Relaxed surfaces of Cu5Se5Bi5O10SrPb4 (P4/n)

Miller indices refer to the conventional cell with roughly a = 8.9 Å, c = 14.2 Å. A slab's termination, or an adsorbate's site, needn't be the most stable one. Unless it was free, the lattice is the bulk crystal's, which may come from another functional.

A (001) slab (10 Bi, 10 Cu, 20 O, 8 Pb, 10 Se and 2 Sr atoms), relaxed in r2SCAN:
60
Lattice="8.8527 0 0 0 8.8527 0 0 0 26.8231" pbc="T T F"
Pb 8.439 1.339 7.754
Pb 4.84 3.087 7.754
Pb 1.339 4.84 7.754
Sr 6.639 6.639 7.8
Pb 3.087 8.439 7.754
O 6.639 2.213 8.901
O 5.698 4.812 8.947
O 8.467 5.698 8.947
O 2.213 6.639 8.901
O 4.812 7.581 8.947
O 7.581 8.467 8.947
O 1.363 0.441 8.95
O 3.985 1.363 8.95
O 0.441 3.064 8.95
O 3.064 3.985 8.95
Bi 5.762 0.45 10.173
Bi 2.213 2.213 10.224
Bi 7.517 3.976 10.173
Bi 3.976 5.762 10.173
Bi 0.45 7.517 10.173
Se 6.639 6.639 11.832
Se 8.424 1.34 11.888
Se 4.855 3.087 11.888
Se 1.34 4.855 11.888
Se 3.087 8.424 11.888
Cu 1.331 0.445 13.434
Cu 3.981 1.331 13.434
Cu 6.639 2.213 13.412
Cu 0.445 3.095 13.434
Cu 3.095 3.981 13.434
Cu 5.757 4.871 13.389
Cu 8.408 5.757 13.389
Cu 2.213 6.639 13.412
Cu 4.871 7.522 13.389
Cu 7.522 8.408 13.389
Se 5.766 0.429 14.935
Se 7.513 3.997 14.935
Se 3.997 5.766 14.935
Se 0.429 7.513 14.935
Se 2.213 2.213 14.992
Bi 8.403 1.335 16.65
Bi 4.876 3.091 16.65
Bi 1.335 4.876 16.65
Bi 6.639 6.639 16.599
Bi 3.091 8.403 16.65
O 1.271 0.386 17.876
O 4.04 1.271 17.876
O 6.639 2.213 17.922
O 0.386 3.155 17.876
O 3.155 4.04 17.876
O 5.789 4.868 17.873
O 8.411 5.789 17.873
O 2.213 6.639 17.922
O 4.868 7.49 17.873
O 7.49 8.411 17.873
Sr 2.213 2.213 19.023
Pb 5.765 0.414 19.069
Pb 7.514 4.013 19.069
Pb 4.013 5.765 19.069
Pb 0.414 7.514 19.069
